Relaxed surfaces of Al2Si8OC9 (P21)

Miller indices refer to the conventional cell with roughly a = 5.3 Å, b = 5.1 Å, c = 15.5 Å, beta = 90.3°. A slab's termination, or an adsorbate's site, needn't be the most stable one. Unless it was free, the lattice is the bulk crystal's, which may come from another functional.

A (100) slab (8 Al, 36 C, 4 O and 32 Si atoms), relaxed in r2SCAN+rVV10:
80
Lattice="5.0598 0 0 0 15.5211 0 0 0 22.8985" pbc="T T F"
C 0.714 3.139 6.996
C 0.728 6.222 7.105
C 0.731 9.303 7.103
C 0.738 12.407 7.087
Si 2.463 12.367 7.235
O 0.638 15.4 7.209
Al 2.412 15.497 7.215
Si 2.415 3.131 7.262
Si 2.45 6.208 7.257
Si 2.453 9.285 7.256
C 3.27 13.909 7.713
Si 0.082 4.657 7.785
Si 0.084 7.759 7.829
Si 0.087 10.847 7.82
C 3.255 10.828 7.839
Al 0.035 1.575 7.878
C 3.135 1.573 7.91
C 3.247 4.665 7.86
C 3.251 7.75 7.864
Si 0.035 13.882 7.871
Al 2.522 13.879 9.625
Si 2.487 1.662 9.664
C 0.653 4.669 9.657
Si 2.543 4.666 9.688
Si 2.545 7.746 9.698
C 0.656 7.755 9.684
C 0.658 10.835 9.671
Si 2.547 10.826 9.693
C 0.547 13.928 9.666
C 0.68 1.59 9.797
O 3.11 0.1 10.515
Si 0.038 6.209 10.544
Si 0.035 9.299 10.548
Si 0.015 12.37 10.538
Al 5.04 15.516 10.541
Si 0.049 3.149 10.576
C 3.203 3.111 10.569
C 3.193 6.201 10.554
C 3.192 9.285 10.551
C 3.203 12.319 10.567
C 0.673 3.202 12.332
C 0.662 6.237 12.347
C 0.663 9.32 12.344
C 0.673 12.411 12.329
Si 2.579 12.372 12.323
Al 2.51 0.005 12.357
Si 2.544 3.151 12.36
Si 2.565 6.222 12.351
Si 2.568 9.312 12.354
O 0.58 15.421 12.383
C 3.21 13.931 13.102
C 3.077 1.593 13.232
Si 0.017 4.695 13.206
C 3.188 4.686 13.228
Si 0.015 7.775 13.2
C 3.186 7.766 13.215
Si 0.013 10.855 13.21
C 3.183 10.852 13.242
Si 5.017 13.859 13.234
Al 5.052 1.642 13.274
Si 2.565 1.639 15.028
C 0.721 7.772 15.035
C 0.717 10.856 15.038
C 0.605 13.948 14.988
Al 2.565 13.946 15.021
C 0.725 4.693 15.06
Si 2.617 4.674 15.078
Si 2.614 7.762 15.069
Si 2.612 10.864 15.113
C 0.74 1.612 15.185
Si 4.983 6.236 15.643
Si 4.98 9.313 15.641
Si 4.945 12.39 15.637
Al 4.942 0.024 15.683
O 3.168 0.121 15.689
Si 4.993 3.154 15.664
C 3.268 3.114 15.812
C 3.261 6.218 15.795
C 3.258 9.299 15.794
C 3.244 12.382 15.903

A (001) slab (4 Al, 18 C, 2 O and 16 Si atoms), relaxed in r2SCAN+rVV10 with the first 16 atoms held:
40
Lattice="5.0598 0 0 0 5.3399 0 0 0 27.9604" pbc="T T F"
Si 0.033 1.744 11.755
C 3.194 1.75 11.765
C 0.668 3.519 11.757
Si 2.569 3.528 11.772
C 0.667 0.846 13.281
Si 2.569 0.851 13.297
Si 0.035 4.408 13.295
C 3.195 4.414 13.314
Si 0.036 1.738 14.822
C 3.196 1.742 14.834
C 0.666 3.516 14.829
Si 2.566 3.52 14.841
C 0.665 0.844 16.349
Si 2.565 0.85 16.368
Si 0.039 4.406 16.366
C 3.197 4.412 16.382
Al 4.933 4.438 7.131
O 3.132 4.467 7.153
Al 2.377 0.701 7.331
O 0.599 0.802 7.332
C 0.578 3.478 8.639
C 3.234 1.672 8.67
Si 5.049 1.754 8.742
Al 2.545 3.483 8.701
C 0.673 0.837 10.201
Si 0.01 4.399 10.225
Si 2.574 0.831 10.252
C 3.204 4.441 10.277
Si 0.039 1.736 17.9
C 3.197 1.735 17.899
C 0.664 3.515 17.894
Si 2.561 3.509 17.906
C 0.684 0.821 19.379
C 3.22 4.415 19.447
Si 2.54 0.836 19.48
Si 0.052 4.431 19.489
Si 2.425 3.38 20.765
Al 5.048 1.84 20.915
C 3.142 1.757 20.954
C 0.708 3.604 20.981

A (103) slab (12 Al, 54 C, 6 O and 48 Si atoms), relaxed in r2SCAN+rVV10:
120
Lattice="5.0598 0 0 0 22.3644 0 0 0 24.823" pbc="T T F"
C 3.054 20.846 6.697
C 3.288 9.674 7.028
Al 4.879 20.778 7.108
Si 5.017 9.58 7.217
C 0.757 8.016 7.491
Si 2.417 22.296 7.49
Si 2.489 8.202 7.631
Al 2.403 19.355 7.627
C 3.204 1.506 7.705
O 0.605 19.221 7.687
C 3.259 12.668 7.821
Si 4.932 1.468 7.914
Si 4.982 12.632 7.969
C 0.72 10.994 8.142
Si 2.613 10.997 8.128
C 0.681 22.222 8.064
C 3.232 4.497 8.528
C 3.252 15.644 8.588
Si 4.961 4.477 8.658
Si 4.979 15.618 8.746
C 0.694 2.832 8.75
Si 2.56 2.82 8.833
C 0.719 13.976 8.939
Si 2.612 13.972 8.912
Si 0.058 7.519 9.13
C 3.241 18.617 9.148
C 3.224 7.505 9.181
Si 5.058 18.676 9.277
C 0.69 5.824 9.626
Si 2.58 5.798 9.623
C 0.706 16.994 9.678
Si 2.604 16.959 9.672
Si 0.026 10.523 9.936
C 3.19 10.531 9.928
Al 5.059 21.68 9.922
O 3.24 21.672 10.123
C 0.667 8.821 10.395
Si 2.567 8.825 10.424
C 0.612 19.942 10.453
Al 2.594 19.949 10.492
C 3.085 2.369 10.641
Al 0.005 2.404 10.652
Si 0.021 13.528 10.72
C 3.189 13.529 10.71
O 0.62 0.587 11.195
Al 2.568 0.608 11.198
C 0.667 11.814 11.157
Si 2.573 11.812 11.164
Si 0.049 5.417 11.394
C 3.21 5.391 11.415
C 3.196 16.548 11.449
Si 0.032 16.551 11.459
Si 2.501 3.705 11.741
C 0.689 3.743 11.88
C 0.667 14.834 11.913
Si 2.573 14.83 11.921
Si 0.049 8.391 12.123
C 3.208 8.386 12.142
Si 0.031 19.533 12.189
C 3.226 19.496 12.288
C 0.696 6.713 12.535
Si 2.561 6.676 12.634
C 0.678 17.823 12.681
Si 2.579 17.818 12.7
C 3.219 0.102 12.943
Si 0.043 11.379 12.902
C 3.197 11.375 12.91
Si 5.031 0.14 13.082
C 0.667 9.661 13.374
Si 2.562 9.657 13.364
C 0.68 20.818 13.408
Si 2.579 20.792 13.429
Al 0.038 3.236 13.625
O 3.15 3.258 13.628
Si 0.044 14.397 13.659
C 3.197 14.395 13.666
C 0.659 12.68 14.113
Si 2.551 12.681 14.103
Al 2.535 1.441 14.171
C 0.555 1.476 14.182
Al 0.064 6.26 14.331
C 3.141 6.267 14.37
Si 0.038 17.384 14.399
C 3.197 17.388 14.428
O 0.71 4.537 14.7
Al 2.529 4.529 14.901
C 0.66 15.678 14.895
Si 2.556 15.686 14.887
C 3.235 9.215 15.145
Si 0.074 9.25 15.151
Si 0.051 20.411 15.2
C 3.22 20.385 15.197
Si 2.529 7.533 15.546
C 0.694 18.704 15.642
C 0.711 7.592 15.675
Si 2.588 18.69 15.693
Si 0.082 12.237 15.911
C 3.249 12.233 15.884
Si 0.03 1.025 15.99
C 3.223 1.013 16.073
Si 2.449 10.591 16.077
C 0.723 10.565 16.235
Si 2.431 21.732 16.165
C 0.702 21.712 16.295
Si 0.083 15.212 16.695
C 3.25 15.215 16.681
C 3.211 3.987 16.759
Si 2.402 2.376 16.909
Si 2.452 13.577 16.854
C 0.729 13.541 17.002
C 0.674 2.339 17.118
O 3.135 6.988 17.136
Al 4.933 6.854 17.196
Si 5.019 18.007 17.192
Si 4.947 3.913 17.333
C 3.287 18.193 17.332
Si 2.487 16.629 17.606
Al 2.349 5.431 17.715
C 0.758 16.535 17.795
C 0.524 5.363 18.126

A (102) slab (12 Al, 54 C, 6 O and 48 Si atoms), relaxed in r2SCAN+rVV10:
120
Lattice="5.0598 0 0 0 18.8869 0 0 0 27.6571" pbc="T T F"
C 3.285 6.899 6.999
C 0.754 5.177 7.126
Si 5.012 6.76 7.179
Si 2.48 5.342 7.291
C 3.054 15.134 7.55
Al 4.879 14.984 7.939
O 0.605 13.343 8.205
Al 2.403 13.488 8.167
Si 2.607 7.967 8.345
C 0.715 7.964 8.363
C 3.251 9.666 8.369
Si 4.979 9.606 8.518
Si 0.072 4.328 8.622
C 3.239 4.339 8.649
Si 2.419 16.393 8.621
C 0.713 2.653 8.905
Si 2.44 2.735 9.055
C 0.681 16.206 9.165
C 3.207 17.891 9.156
Si 4.94 17.817 9.358
C 3.242 12.46 9.509
Si 2.601 10.732 9.699
C 0.704 10.765 9.711
Si 5.058 12.492 9.652
Si 0.026 7.156 10.036
C 3.188 7.164 10.018
C 0.656 5.394 10.144
Si 2.553 5.403 10.173
Si 0.041 1.832 10.388
C 3.208 1.803 10.437
Si 2.542 0.028 10.54
C 0.68 0.07 10.481
Al 0.003 15.304 10.875
C 0.614 13.497 11.061
Al 2.597 13.495 11.093
O 3.242 15.263 11.058
Si 0.032 9.976 11.37
C 3.196 9.972 11.356
C 0.667 8.205 11.469
Si 2.574 8.194 11.48
Si 0.043 4.618 11.752
C 3.194 4.607 11.764
C 0.657 2.834 11.89
Si 2.554 2.836 11.921
Al 0.016 18.217 12.216
C 3.104 18.177 12.197
O 0.626 16.288 12.396
Al 2.58 16.33 12.368
Si 0.03 12.742 12.675
C 0.678 10.969 12.828
Si 2.581 10.963 12.84
C 3.226 12.691 12.757
Si 0.036 7.425 13.085
C 3.194 7.42 13.093
Si 2.563 5.644 13.227
C 0.664 5.659 13.207
Si 0.063 2.105 13.517
C 3.218 2.066 13.533
Si 2.511 0.348 13.566
C 0.7 0.366 13.697
C 3.23 15.478 13.96
Si 2.593 13.739 14.14
C 0.688 13.779 14.124
Si 5.04 15.496 14.091
Si 0.033 10.201 14.43
C 3.194 10.185 14.45
C 0.664 8.424 14.564
Si 2.566 8.419 14.572
Si 0.051 4.881 14.817
C 3.208 4.876 14.829
C 0.697 3.153 14.9
Si 2.56 3.103 14.982
Al 0.05 18.402 15.289
O 3.155 18.443 15.261
Al 2.545 16.514 15.442
C 0.574 16.554 15.46
Si 0.024 13.009 15.736
C 3.187 13.01 15.767
C 0.665 11.237 15.893
Si 2.573 11.226 15.905
C 3.197 7.639 16.188
Si 0.044 7.651 16.177
C 0.666 5.872 16.301
Si 2.562 5.869 16.287
O 0.712 0.582 16.599
Al 0.067 2.35 16.564
C 3.143 2.348 16.596
Al 2.533 0.54 16.782
Si 0.012 15.816 17.117
C 0.678 14.041 17.22
C 3.21 15.774 17.176
Si 2.571 14.013 17.269
Si 0.024 10.441 17.484
C 3.186 10.45 17.513
C 0.659 8.68 17.639
Si 2.556 8.688 17.621
C 3.233 5.079 17.946
Si 2.528 3.352 18.005
Si 0.071 5.112 17.958
C 0.712 3.384 18.148
Si 2.41 16.914 18.299
C 0.677 16.84 18.501
C 3.211 18.526 18.492
Si 4.97 13.109 18.602
C 3.243 13.191 18.752
C 0.709 11.505 19.008
Si 2.602 11.516 19.035
Si 4.949 18.338 19.036
Si 2.449 6.238 19.14
C 0.721 6.178 19.288
Si 0.077 7.877 19.312
C 3.245 7.88 19.294
Al 4.933 2.357 19.49
O 3.135 2.501 19.453
Al 2.349 0.86 19.718
C 0.524 0.711 20.107
Si 5.01 10.502 20.366
Si 2.482 9.084 20.478
C 3.284 10.667 20.531
C 0.755 8.945 20.658

A (101) slab (12 Al, 54 C, 6 O and 48 Si atoms), relaxed in r2SCAN+rVV10:
120
Lattice="5.0598 0 0 0 16.4407 0 0 0 29.4578" pbc="T T F"
C 0.737 1.528 6.919
Si 2.44 1.664 7.227
C 3.282 3.224 7.384
Si 5.019 3.029 7.473
C 0.753 6.787 8.058
O 0.621 14.942 8.222
Al 2.397 15.031 8.209
Al 0.022 0.322 8.287
C 3.111 0.328 8.324
Si 2.486 6.886 8.257
C 3.283 8.475 8.395
Si 5.018 8.307 8.534
C 0.693 3.863 8.97
Si 2.585 3.858 8.963
C 0.727 12.071 9.1
C 3.257 13.693 9.198
Si 0.061 5.596 9.295
C 3.226 5.576 9.338
Si 2.457 12.074 9.261
Si 0.023 13.725 9.351
Si 2.493 1.006 9.962
C 0.695 9.135 10.013
Si 2.587 9.104 9.987
C 0.678 0.974 10.099
Si 0.06 10.869 10.325
Si 0.048 2.7 10.365
C 3.204 2.673 10.378
C 3.228 10.827 10.356
C 0.663 6.19 11.017
Si 2.564 6.189 11.041
Al 2.522 14.293 11.015
C 0.542 14.355 11.032
O 3.112 16.246 11.301
Al 5.048 16.151 11.34
Si 0.036 7.933 11.37
C 3.195 7.941 11.372
C 0.675 3.324 11.99
Si 2.543 3.283 12.041
C 0.663 11.411 12.048
Si 2.557 11.407 12.066
Si 0.039 5.034 12.362
C 3.197 5.024 12.375
C 3.203 13.114 12.412
Si 0.016 13.16 12.367
C 0.666 8.516 13.048
O 0.584 0.211 13.109
Al 2.507 0.314 13.068
Si 2.567 8.504 13.051
C 3.09 2.106 13.403
Al 0.002 2.171 13.421
C 3.196 10.241 13.395
Si 0.035 10.26 13.384
C 0.662 5.611 14.05
Si 2.573 13.734 14.04
C 0.671 13.776 14.042
Si 2.561 5.606 14.055
C 3.214 15.466 14.279
C 3.194 7.344 14.398
Si 0.035 7.353 14.39
Si 5.029 15.448 14.446
Si 2.499 2.754 15.012
Si 2.564 10.849 15.068
C 0.665 10.857 15.06
C 0.684 2.736 15.179
C 3.201 4.426 15.416
Si 0.043 4.467 15.418
Si 0.031 12.596 15.403
C 3.192 12.59 15.408
Al 2.532 16.03 16.037
Si 2.565 7.942 16.073
C 0.666 7.961 16.063
C 0.56 16.095 16.054
O 3.114 1.55 16.349
Al 5.037 1.447 16.389
Si 0.037 9.697 16.406
C 3.196 9.686 16.41
C 0.673 5.088 17.046
Si 2.546 5.042 17.091
C 0.668 13.178 17.083
Si 2.569 13.168 17.096
Si 0.027 6.795 17.392
C 3.193 6.79 17.41
Si 0.013 14.918 17.417
C 3.205 14.877 17.468
Al 2.518 2.051 18.118
C 0.665 10.261 18.086
Si 2.566 10.269 18.087
O 0.582 1.956 18.157
C 3.072 3.847 18.426
Al 5.052 3.909 18.442
Si 0.034 12.013 18.417
C 3.193 12.011 18.441
Si 2.59 7.333 19.133
C 0.698 7.375 19.102
C 0.674 15.529 19.08
Si 2.578 15.502 19.093
C 3.208 0.787 19.359
C 3.225 9.067 19.445
Si 5.023 0.755 19.496
Si 0.057 9.097 19.471
Si 2.553 4.477 20.107
C 0.696 12.626 20.119
Si 4.987 6.128 20.197
Si 2.59 12.606 20.163
C 0.727 4.509 20.26
C 3.257 6.131 20.358
Si 0.055 14.343 20.495
C 3.223 14.339 20.488
Si 2.488 9.895 20.924
C 0.582 1.434 21.133
C 0.753 9.727 21.063
Al 2.552 1.439 21.171
Al 4.927 3.171 21.249
O 3.15 3.26 21.236
Si 5.016 11.316 21.201
C 3.283 11.415 21.4
Si 2.489 15.173 21.985
C 0.752 14.978 22.074
Si 4.97 0.097 22.231
C 3.267 0.233 22.539
